Relaxed structures: Pm-3m SrZrO3(100) on P-4m2 HgCdTe2(001) [zincblende (100)]

5 cells of SrZrO3(100) on 4 of HgCdTe2(001), with [02-1] along [010]; the film is strained by −0.4% and −0.4% in the plane and +0.4% along its normal. The learned potential PET-MAD placed the film on the substrate, for up to three pairs of terminations. DFT then relaxed up to 6 Å on each side of the interface, with the rest of the substrate held and the rest of the film rigid, and the same atoms of each slab alone.

The interface (16 Cd, 16 Hg, 75 O, 25 Sr, 32 Te and 25 Zr atoms), relaxed in r2SCAN+rVV10:
189
Lattice="0 9.2178 0 -9.2178 0 0 0 0 60.48" pbc="T T F"
Hg 0.001 0.001 7.934
Hg -4.608 4.61 7.934
Te -4.607 1.976 8.042
Te -9.216 6.585 8.042
Te -0.002 2.632 8.052
Te -4.611 7.241 8.052
Cd -6.909 2.296 9.743
Cd -2.306 2.296 9.745
Cd -6.915 6.905 9.745
Cd -2.3 6.905 9.743
Te -6.902 4.601 11.378
Te -2.317 4.601 11.377
Te -6.925 9.21 11.377
Te -2.294 9.21 11.378
Hg -4.609 0 13.025
Hg 0 0 13.025
Hg -4.609 4.609 13.025
Hg 0 4.609 13.025
Te -4.609 2.304 14.67
Te 0 2.304 14.67
Te -4.609 6.913 14.67
Te 0 6.913 14.67
Cd -6.913 2.304 16.302
Cd -2.304 2.304 16.302
Cd -6.913 6.913 16.302
Cd -2.304 6.913 16.302
Te -6.913 0 17.934
Te -2.304 0 17.934
Te -6.913 4.609 17.934
Te -2.304 4.609 17.934
Hg -4.609 0 19.58
Hg 0 0 19.58
Hg -4.609 4.609 19.58
Hg 0 4.609 19.58
Te -4.609 2.304 21.226
Te 0 2.304 21.226
Te -4.609 6.913 21.226
Te 0 6.913 21.226
Cd -6.913 2.304 22.857
Cd -2.304 2.304 22.857
Cd -6.913 6.913 22.857
Cd -2.304 6.913 22.857
Te -6.913 0 24.489
Te -2.304 0 24.489
Te -6.913 4.609 24.489
Te -2.304 4.609 24.489
Hg -4.609 0 26.135
Hg 0 0 26.135
Hg -4.609 4.609 26.135
Hg 0 4.609 26.135
Te -9.194 2.324 27.779
Te -4.614 2.289 27.776
Te -4.599 6.925 27.76
Te -0.017 6.898 27.763
Cd -2.294 2.313 29.387
Cd -6.916 6.931 29.366
Cd -2.311 6.901 29.417
Cd -6.899 2.314 29.457
Te -1.658 0.002 31.038
Te -2.96 4.6 31.063
Te -6.889 4.655 31.071
Te -6.947 9.19 31.06
Hg -4.297 9.062 31.636
Hg -0.331 4.786 31.685
O -0.615 5.096 33.961
O -3.792 8.87 33.982
O -8.397 1.443 34.12
Sr -2.723 2.043 34.083
O -5.195 2.664 34.109
O -6.92 7.077 34.121
Sr -4.405 6.09 34.224
Sr -0.235 7.669 34.188
Sr -7.69 3.781 34.252
Sr -6.167 0.364 34.356
O -3.199 4.09 35.576
O -2.355 6.823 35.552
O -1.379 0.334 35.662
O -6.064 4.94 35.888
Zr -1.362 5.007 35.935
Zr -3.223 8.642 36.034
Zr -8.813 1.313 36.071
Zr -5.04 3.119 36.077
Zr -6.959 6.824 36.118
O -0.333 3.243 36.21
O -5.044 7.699 36.289
O -7.761 8.745 36.311
O -3.986 1.339 36.382
O -8.882 6.16 36.367
O -6.873 2.208 36.465
Sr -6.036 0.335 38.105
O -4.875 3.405 38.148
Sr -7.803 4.081 38.136
O -1.625 5.013 38.062
O -2.975 8.507 38.096
O -9.03 1.221 38.17
Sr -2.29 2.282 38.246
O -6.799 6.681 38.19
Sr -0.454 7.78 38.25
Sr -4.16 5.925 38.297
O -1.379 0.378 40.204
Zr -8.753 1.3 40.204
O -4.144 1.3 40.204
O -6.909 2.222 40.204
Zr -5.066 3.143 40.204
O -0.457 3.143 40.204
O -3.222 4.065 40.204
O -5.987 4.987 40.204
Zr -1.379 4.987 40.204
O -8.753 5.909 40.204
Zr -6.909 6.83 40.204
O -2.3 6.83 40.204
O -5.066 7.752 40.204
O -7.831 8.674 40.204
Zr -3.222 8.674 40.204
Sr -5.987 0.378 42.283
O -8.753 1.3 42.283
Sr -2.3 2.222 42.283
O -5.066 3.143 42.283
Sr -7.831 4.065 42.283
O -1.379 4.987 42.283
Sr -4.144 5.909 42.283
O -6.909 6.83 42.283
Sr -0.457 7.752 42.283
O -3.222 8.674 42.283
O -1.379 0.378 44.362
Zr -8.753 1.3 44.362
O -4.144 1.3 44.362
O -6.909 2.222 44.362
Zr -5.066 3.143 44.362
O -0.457 3.143 44.362
O -3.222 4.065 44.362
O -5.987 4.987 44.362
Zr -1.379 4.987 44.362
O -8.753 5.909 44.362
Zr -6.909 6.83 44.362
O -2.3 6.83 44.362
O -5.066 7.752 44.362
O -7.831 8.674 44.362
Zr -3.222 8.674 44.362
Sr -5.987 0.378 46.44
O -8.753 1.3 46.44
Sr -2.3 2.222 46.44
O -5.066 3.143 46.44
Sr -7.831 4.065 46.44
O -1.379 4.987 46.44
Sr -4.144 5.909 46.44
O -6.909 6.83 46.44
Sr -0.457 7.752 46.44
O -3.222 8.674 46.44
O -1.375 0.372 48.499
Zr -8.754 1.3 48.491
O -4.139 1.301 48.491
O -6.906 2.216 48.499
Zr -5.067 3.143 48.491
O -0.452 3.144 48.491
O -3.219 4.059 48.499
O -5.983 4.988 48.491
Zr -1.38 4.987 48.491
O -8.749 5.903 48.499
Zr -6.911 6.83 48.491
O -2.296 6.831 48.491
O -5.062 7.747 48.499
O -7.826 8.675 48.491
Zr -3.224 8.674 48.491
O -8.748 1.296 50.585
O -5.061 3.139 50.585
O -1.374 4.983 50.585
O -6.905 6.827 50.585
O -3.218 8.67 50.585
Sr -5.994 0.377 50.698
Sr -2.307 2.221 50.698
Sr -7.837 4.064 50.698
Sr -4.15 5.908 50.698
Sr -0.463 7.751 50.698
O -1.377 0.371 52.536
Zr -8.756 1.297 52.543
O -4.143 1.297 52.527
O -6.908 2.215 52.536
Zr -5.069 3.14 52.543
O -0.456 3.14 52.527
O -3.221 4.059 52.536
O -5.986 4.984 52.527
Zr -1.382 4.984 52.543
O -8.751 5.902 52.536
Zr -6.913 6.828 52.543
O -2.299 6.827 52.527
O -5.064 7.746 52.536
O -7.83 8.671 52.527
Zr -3.226 8.671 52.543

The strained slab of Pm-3m SrZrO3(100) alone (75 O, 25 Sr and 25 Zr atoms), relaxed in r2SCAN+rVV10:
125
Lattice="0 9.2178 0 -9.2178 0 0 0 0 32" pbc="T T F"
O -0.754 5.126 6.729
O -8.361 1.439 6.787
O -5.167 2.666 6.794
O -6.918 7.068 6.801
O -3.673 8.866 6.775
Sr -2.732 2.009 6.909
Sr -7.856 3.868 6.918
Sr -6.099 0.342 6.956
Sr -0.28 7.569 7.007
Sr -4.338 6.161 7.066
O -3.238 4.116 8.332
O -1.335 0.32 8.436
O -6.104 4.935 8.548
O -2.343 6.828 8.451
Zr -1.381 4.979 8.66
Zr -8.764 1.303 8.77
Zr -5.086 3.133 8.787
Zr -6.949 6.827 8.841
Zr -3.21 8.672 8.781
O -0.3 3.229 8.876
O -5.025 7.673 9.006
O -7.718 8.745 8.992
O -3.966 1.379 9.108
O -8.864 6.15 9.08
O -6.863 2.19 9.191
Sr -6.032 0.342 10.841
O -1.576 4.962 10.82
O -8.997 1.226 10.881
O -4.899 3.422 10.864
Sr -7.842 4.083 10.873
O -6.793 6.682 10.905
O -2.992 8.559 10.859
Sr -2.296 2.267 10.995
Sr -4.141 5.92 11.034
Sr -0.476 7.781 10.967
O -1.377 0.379 12.933
Zr -8.751 1.301 12.933
O -4.143 1.301 12.933
O -6.908 2.223 12.933
Zr -5.064 3.145 12.933
O -0.455 3.145 12.933
O -3.221 4.066 12.933
O -5.986 4.988 12.933
Zr -1.377 4.988 12.933
O -8.751 5.91 12.933
Zr -6.908 6.832 12.933
O -2.299 6.832 12.933
O -5.064 7.754 12.933
O -7.83 8.675 12.933
Zr -3.221 8.675 12.933
Sr -5.986 0.379 15.012
O -8.751 1.301 15.012
Sr -2.299 2.223 15.012
O -5.064 3.145 15.012
Sr -7.83 4.066 15.012
O -1.377 4.988 15.012
Sr -4.143 5.91 15.012
O -6.908 6.832 15.012
Sr -0.455 7.754 15.012
O -3.221 8.675 15.012
O -1.377 0.379 17.09
Zr -8.751 1.301 17.09
O -4.143 1.301 17.09
O -6.908 2.223 17.09
Zr -5.064 3.145 17.09
O -0.455 3.145 17.09
O -3.221 4.066 17.09
O -5.986 4.988 17.09
Zr -1.377 4.988 17.09
O -8.751 5.91 17.09
Zr -6.908 6.832 17.09
O -2.299 6.832 17.09
O -5.064 7.754 17.09
O -7.83 8.675 17.09
Zr -3.221 8.675 17.09
Sr -5.986 0.379 19.169
O -8.751 1.301 19.169
Sr -2.299 2.223 19.169
O -5.064 3.145 19.169
Sr -7.83 4.066 19.169
O -1.377 4.988 19.169
Sr -4.143 5.91 19.169
O -6.908 6.832 19.169
Sr -0.455 7.754 19.169
O -3.221 8.675 19.169
O -1.374 0.374 21.227
Zr -8.753 1.301 21.22
O -4.138 1.302 21.22
O -6.904 2.217 21.227
Zr -5.066 3.145 21.22
O -0.451 3.146 21.22
O -3.217 4.061 21.227
O -5.981 4.989 21.22
Zr -1.379 4.988 21.22
O -8.748 5.904 21.227
Zr -6.91 6.832 21.22
O -2.294 6.833 21.22
O -5.061 7.748 21.227
O -7.825 8.676 21.22
Zr -3.222 8.675 21.22
O -8.747 1.297 23.314
O -5.06 3.141 23.314
O -1.373 4.984 23.314
O -6.903 6.828 23.314
O -3.216 8.672 23.314
Sr -5.993 0.378 23.427
Sr -2.305 2.222 23.427
Sr -7.836 4.066 23.427
Sr -4.149 5.909 23.427
Sr -0.462 7.753 23.427
O -1.376 0.373 25.264
Zr -8.755 1.298 25.272
O -4.141 1.298 25.256
O -6.906 2.216 25.264
Zr -5.068 3.142 25.272
O -0.454 3.142 25.256
O -3.219 4.06 25.264
O -5.985 4.985 25.256
Zr -1.381 4.985 25.272
O -8.75 5.904 25.264
Zr -6.911 6.829 25.272
O -2.298 6.829 25.256
O -5.063 7.747 25.264
O -7.829 8.672 25.256
Zr -3.224 8.673 25.272

The interface (16 Cd, 16 Hg, 75 O, 25 Sr, 32 Te and 25 Zr atoms), relaxed in r2SCAN+rVV10:
189
Lattice="0 9.2178 0 -9.2178 0 0 0 0 60.48" pbc="T T F"
Hg 0.001 0.001 7.88
Hg -4.608 4.61 7.88
Te -4.607 1.976 7.988
Te -0.002 2.632 7.998
Te -9.216 6.585 7.988
Te -4.611 7.241 7.998
Cd -6.909 2.296 9.689
Cd -2.306 2.296 9.691
Cd -6.915 6.905 9.691
Cd -2.3 6.905 9.689
Te -6.902 4.601 11.324
Te -2.317 4.601 11.323
Te -6.925 9.21 11.323
Te -2.294 9.21 11.324
Hg -4.609 0 12.97
Hg 0 0 12.97
Hg -4.609 4.609 12.97
Hg 0 4.609 12.97
Te -4.609 2.304 14.616
Te 0 2.304 14.616
Te -4.609 6.913 14.616
Te 0 6.913 14.616
Cd -6.913 2.304 16.248
Cd -2.304 2.304 16.248
Cd -6.913 6.913 16.248
Cd -2.304 6.913 16.248
Te -6.913 0 17.88
Te -2.304 0 17.88
Te -6.913 4.609 17.88
Te -2.304 4.609 17.88
Hg -4.609 0 19.526
Hg 0 0 19.526
Hg -4.609 4.609 19.526
Hg 0 4.609 19.526
Te -4.609 2.304 21.171
Te 0 2.304 21.171
Te -4.609 6.913 21.171
Te 0 6.913 21.171
Cd -6.913 2.304 22.803
Cd -2.304 2.304 22.803
Cd -6.913 6.913 22.803
Cd -2.304 6.913 22.803
Te -6.913 0 24.435
Te -2.304 0 24.435
Te -6.913 4.609 24.435
Te -2.304 4.609 24.435
Hg -4.609 0 26.081
Hg 0 0 26.081
Hg -4.609 4.609 26.081
Hg 0 4.609 26.081
Te -4.603 2.285 27.711
Te -0.026 2.321 27.715
Te -9.158 6.899 27.71
Te -4.662 6.93 27.713
Cd -2.291 6.918 29.236
Cd -6.921 2.277 29.311
Cd -2.321 2.32 29.382
Cd -6.915 6.88 29.455
Te -2.889 4.698 30.942
Te -7.006 0.027 31.042
Te -6.831 4.518 31.031
Te -1.722 9.187 30.963
Hg -4.322 8.944 31.497
Hg -0.299 4.67 31.606
O -5.009 7.695 33.582
O -0.391 3.11 33.691
O -8.707 5.849 33.736
O -4.051 1.233 34.043
Zr -2.201 2.168 34.055
Zr -7.734 4.017 34.138
Zr -4.103 5.889 34.071
O -2.248 6.799 34.077
Zr -0.372 7.681 34.111
Zr -5.952 0.279 34.153
O -3.2 4.027 34.319
O -1.26 0.329 34.394
O -6.832 2.154 34.447
O -5.949 4.958 34.533
O -7.754 8.59 34.524
Sr -1.428 4.947 35.896
O -2.05 2.303 36.029
Sr -4.934 3.07 36
O -4.061 6.259 36.042
Sr -3.051 8.623 35.951
Sr -8.729 1.271 36.071
O -8.241 4.119 36.054
O -0.422 7.302 36.062
O -5.544 9.206 36.069
Sr -6.843 6.782 36.15
O -1.372 0.283 37.949
O -6.807 2.163 37.883
O -5.835 4.766 37.94
O -3.053 4.071 38.006
O -7.848 8.785 37.977
Zr -5.906 0.31 38.109
Zr -2.204 2.178 38.118
Zr -7.764 4.001 38.11
Zr -4.082 5.879 38.113
Zr -0.385 7.678 38.118
O -4.073 1.282 38.172
O -0.318 2.976 38.342
O -8.476 5.939 38.281
O -2.256 6.823 38.255
O -5.233 7.579 38.334
O -5.912 0.319 40.175
Sr -8.677 1.24 40.175
O -2.224 2.162 40.175
Sr -4.99 3.084 40.175
O -7.755 4.006 40.175
Sr -1.303 4.928 40.175
O -4.068 5.849 40.175
Sr -6.833 6.771 40.175
O -0.381 7.693 40.175
Sr -3.146 8.615 40.175
Zr -5.912 0.319 42.254
O -1.303 0.319 42.254
O -4.068 1.24 42.254
O -6.833 2.162 42.254
Zr -2.224 2.162 42.254
O -0.381 3.084 42.254
Zr -7.755 4.006 42.254
O -3.146 4.006 42.254
O -5.912 4.928 42.254
O -8.677 5.849 42.254
Zr -4.068 5.849 42.254
O -2.224 6.771 42.254
O -4.99 7.693 42.254
Zr -0.381 7.693 42.254
O -7.755 8.615 42.254
O -5.912 0.319 44.332
Sr -8.677 1.24 44.332
O -2.224 2.162 44.332
Sr -4.99 3.084 44.332
O -7.755 4.006 44.332
Sr -1.303 4.928 44.332
O -4.068 5.849 44.332
Sr -6.833 6.771 44.332
O -0.381 7.693 44.332
Sr -3.146 8.615 44.332
Zr -5.912 0.319 46.411
O -1.303 0.319 46.411
O -4.068 1.24 46.411
O -6.833 2.162 46.411
Zr -2.224 2.162 46.411
O -0.381 3.084 46.411
Zr -7.755 4.006 46.411
O -3.146 4.006 46.411
O -5.912 4.928 46.411
O -8.677 5.849 46.411
Zr -4.068 5.849 46.411
O -2.224 6.771 46.411
O -4.99 7.693 46.411
Zr -0.381 7.693 46.411
O -7.755 8.615 46.411
Sr -8.602 1.35 48.417
Sr -4.915 3.193 48.417
Sr -1.228 5.037 48.417
Sr -6.759 6.881 48.417
Sr -3.071 8.724 48.417
O -5.971 0.225 48.471
O -2.284 2.068 48.471
O -7.814 3.912 48.471
O -4.127 5.756 48.471
O -0.44 7.599 48.471
O -1.33 0.259 50.545
O -4.04 1.142 50.512
O -6.861 2.103 50.545
O -0.352 2.986 50.512
O -3.174 3.946 50.545
O -5.883 4.829 50.512
O -8.704 5.79 50.545
O -2.196 6.673 50.512
O -5.017 7.633 50.545
O -7.727 8.516 50.512
Zr -5.873 0.309 50.588
Zr -2.186 2.153 50.588
Zr -7.717 3.996 50.588
Zr -4.03 5.84 50.588
Zr -0.343 7.684 50.588
Sr -8.483 1.324 52.348
Sr -4.795 3.167 52.348
Sr -1.108 5.011 52.348
Sr -6.639 6.855 52.348
Sr -2.952 8.698 52.348
O -6.117 0.175 52.618
O -2.43 2.018 52.618
O -7.96 3.862 52.618
O -4.273 5.705 52.618
O -0.586 7.549 52.618

The strained slab of Pm-3m SrZrO3(100) alone (75 O, 25 Sr and 25 Zr atoms), relaxed in r2SCAN+rVV10:
125
Lattice="0 9.2178 0 -9.2178 0 0 0 0 33.6" pbc="T T F"
O -0.372 3.053 7.298
O -5.005 7.694 7.296
O -8.658 5.85 7.735
Zr -5.868 0.25 7.825
Zr -2.158 2.216 7.818
Zr -7.835 3.96 7.807
Zr -4.126 5.924 7.799
O -2.232 6.768 7.814
Zr -0.38 7.686 7.77
O -7.766 8.644 7.841
O -1.317 0.317 7.91
O -4.03 1.261 8.023
O -3.169 4.051 7.984
O -5.954 4.906 8.022
O -6.813 2.128 8.053
Sr -1.378 5.017 9.643
Sr -6.919 6.714 9.644
Sr -8.653 1.185 9.66
O -1.799 2.344 9.743
Sr -4.99 3.095 9.656
O -8.22 3.95 9.737
O -4.17 6.272 9.734
O -0.342 7.589 9.737
Sr -3.088 8.653 9.66
O -5.781 9.073 9.745
O -4.081 1.283 11.648
O -6.768 2.192 11.617
O -5.894 4.884 11.629
O -1.476 0.231 11.746
O -3.184 3.995 11.677
Zr -5.896 0.302 11.797
Zr -2.205 2.182 11.799
Zr -7.777 3.99 11.8
Zr -4.09 5.873 11.802
O -2.144 6.604 11.805
Zr -0.378 7.688 11.819
O -7.847 8.806 11.797
O -8.495 5.934 11.862
O -0.356 3.037 12.1
O -4.985 7.698 12.104
O -5.913 0.32 13.86
Sr -8.679 1.242 13.86
O -2.226 2.164 13.86
Sr -4.992 3.085 13.86
O -7.757 4.007 13.86
Sr -1.304 4.929 13.86
O -4.07 5.851 13.86
Sr -6.835 6.772 13.86
O -0.383 7.694 13.86
Sr -3.148 8.616 13.86
Zr -5.913 0.32 15.938
O -1.304 0.32 15.938
O -4.07 1.242 15.938
O -6.835 2.164 15.938
Zr -2.226 2.164 15.938
O -0.383 3.085 15.938
Zr -7.757 4.007 15.938
O -3.148 4.007 15.938
O -5.913 4.929 15.938
O -8.679 5.851 15.938
Zr -4.07 5.851 15.938
O -2.226 6.772 15.938
O -4.992 7.694 15.938
Zr -0.383 7.694 15.938
O -7.757 8.616 15.938
O -5.913 0.32 18.017
Sr -8.679 1.242 18.017
O -2.226 2.164 18.017
Sr -4.992 3.085 18.017
O -7.757 4.007 18.017
Sr -1.304 4.929 18.017
O -4.07 5.851 18.017
Sr -6.835 6.772 18.017
O -0.383 7.694 18.017
Sr -3.148 8.616 18.017
Zr -5.913 0.32 20.096
O -1.304 0.32 20.096
O -4.07 1.242 20.096
O -6.835 2.164 20.096
Zr -2.226 2.164 20.096
O -0.383 3.085 20.096
Zr -7.757 4.007 20.096
O -3.148 4.007 20.096
O -5.913 4.929 20.096
O -8.679 5.851 20.096
Zr -4.07 5.851 20.096
O -2.226 6.772 20.096
O -4.992 7.694 20.096
Zr -0.383 7.694 20.096
O -7.757 8.616 20.096
Sr -8.604 1.351 22.101
Sr -4.917 3.195 22.101
Sr -1.23 5.038 22.101
Sr -6.76 6.882 22.101
Sr -3.073 8.726 22.101
O -5.973 0.226 22.155
O -2.286 2.07 22.155
O -7.816 3.913 22.155
O -4.129 5.757 22.155
O -0.442 7.601 22.155
O -1.332 0.26 24.23
O -4.041 1.144 24.197
O -6.862 2.104 24.23
O -0.354 2.987 24.197
O -3.175 3.947 24.23
O -5.885 4.831 24.197
O -8.706 5.791 24.23
O -2.198 6.674 24.197
O -5.019 7.635 24.23
O -7.728 8.518 24.197
Zr -5.875 0.311 24.273
Zr -2.188 2.154 24.273
Zr -7.718 3.998 24.273
Zr -4.031 5.841 24.273
Zr -0.344 7.685 24.273
Sr -8.484 1.325 26.033
Sr -4.797 3.169 26.033
Sr -1.11 5.012 26.033
Sr -6.641 6.856 26.033
Sr -2.954 8.7 26.033
O -6.119 0.176 26.302
O -2.431 2.02 26.302
O -7.962 3.863 26.302
O -4.275 5.707 26.302
O -0.588 7.55 26.302
